Relaxed crystal structures

Tl2SnAs2Se6 (P-3), relaxed in r2SCAN+rVV10:
{"group": "P-3", "cell": {"a": 7.017, "c": 7.291}, "sites": [["Tl", "2d", "1/3", "2/3", 0.3828], ["Sn", "1a", 0, 0, 0], ["As", "2d", "1/3", "2/3", 0.9262], ["Se", "6g", 0.1054, 0.333, 0.7606]]}

TlLaSnTe3 (Imm2), relaxed in r2SCAN+rVV10:
{"group": "Imm2", "cell": {"a": 4.566, "b": 6.54, "c": 14.131}, "sites": [["Tl", "2a", 0, 0, 0.992], ["La", "2a", 0, 0, 0.3289], ["Sn", "2a", 0, 0, 0.6594], ["Te", "2b", 0, 0.5, -0.0099], ["Te", "2b", 0, 0.5, 0.3101], ["Te", "2b", 0, 0.5, 0.6696]]}

Tl2La2SnTe5 (Cm), relaxed in r2SCAN+rVV10:
{"group": "Cm", "cell": {"a": 16.004, "b": 4.6, "c": 11.338, "beta": 119.99}, "sites": [["Sn", "2a", 0, 0, 0], ["La", "2a", 0.196, 0, 0.8], ["Tl", "2a", 0.3953, 0, 0.5918], ["La", "2a", 0.5951, 0, 0.3901], ["Tl", "2a", 0.7984, 0, 0.1961], ["Te", "2a", 0.5977, 0, 0.8909], ["Te", "2a", 0.7836, 0, 0.6938], ["Te", "2a", 0.0114, 0, 0.5], ["Te", "2a", 0.1788, 0, 0.2796], ["Te", "2a", 0.4067, 0, 0.084]]}

Tl2Ac2SnTe5 (Cm), relaxed in r2SCAN+rVV10:
{"group": "Cm", "cell": {"a": 16.004, "b": 4.723, "c": 11.563, "beta": 119.67}, "sites": [["Sn", "2a", 0, 0, 0], ["Ac", "2a", 0.1937, 0, 0.7994], ["Tl", "2a", 0.3938, 0, 0.5895], ["Ac", "2a", 0.5962, 0, 0.3876], ["Tl", "2a", 0.7977, 0, 0.1894], ["Te", "2a", 0.5915, 0, 0.8901], ["Te", "2a", 0.7869, 0, 0.6949], ["Te", "2a", 0.0059, 0, 0.495], ["Te", "2a", 0.181, 0, 0.2721], ["Te", "2a", 0.407, 0, 0.0817]]}

Tl2ThSnTe4 (C2/m), relaxed in r2SCAN+rVV10:
{"group": "C2/m", "cell": {"a": 16.108, "b": 4.548, "c": 7.934, "beta": 100.02}, "sites": [["Th", "2a", 0, 0, 0], ["Sn", "2d", 0, 0.5, 0.5], ["Tl", "4i", 0.2552, 0, 0.7422], ["Te", "4i", 0.6105, 0, 0.8739], ["Te", "4i", 0.8905, 0, 0.6352]]}

Tl2ThSn2Te5 (C2/m), relaxed in r2SCAN+rVV10:
{"group": "C2/m", "cell": {"a": 15.963, "b": 4.532, "c": 11.15, "beta": 120.09}, "sites": [["Th", "2a", 0, 0, 0], ["Tl", "4i", 0.2044, 0, 0.7926], ["Sn", "4i", 0.4061, 0, 0.5976], ["Te", "4i", 0.5823, 0, 0.8919], ["Te", "4i", 0.8179, 0, 0.7023], ["Te", "2c", 0, 0, 0.5]]}

Tl2ThSnTe4 (P2/c), relaxed in r2SCAN+rVV10:
{"group": "P2/c", "cell": {"a": 8.372, "b": 9.147, "c": 7.87, "beta": 108.54}, "sites": [["Th", "2e", 0, 0.1281, 0.25], ["Sn", "2e", 0, 0.6136, 0.25], ["Tl", "2f", 0.5, 0.3784, 0.25], ["Tl", "2f", 0.5, 0.8713, 0.25], ["Te", "4g", 0.2214, 0.1205, 0.9942], ["Te", "4g", 0.2205, 0.6279, 0.9858]]}

Tl2ThSnTe4 (Imma), relaxed in r2SCAN+rVV10:
{"group": "Imma", "cell": {"a": 9.42, "b": 9.213, "c": 13.116}, "sites": [["Th", "4a", 0, 0, 0], ["Sn", "4c", 0.25, 0.25, 0.25], ["Tl", "4b", 0, 0, 0.5], ["Tl", "4d", 0.25, 0.25, 0.75], ["Te", "8h", 0, 0.0149, 0.237], ["Te", "8i", 0.2294, 0.25, 0.0076]]}
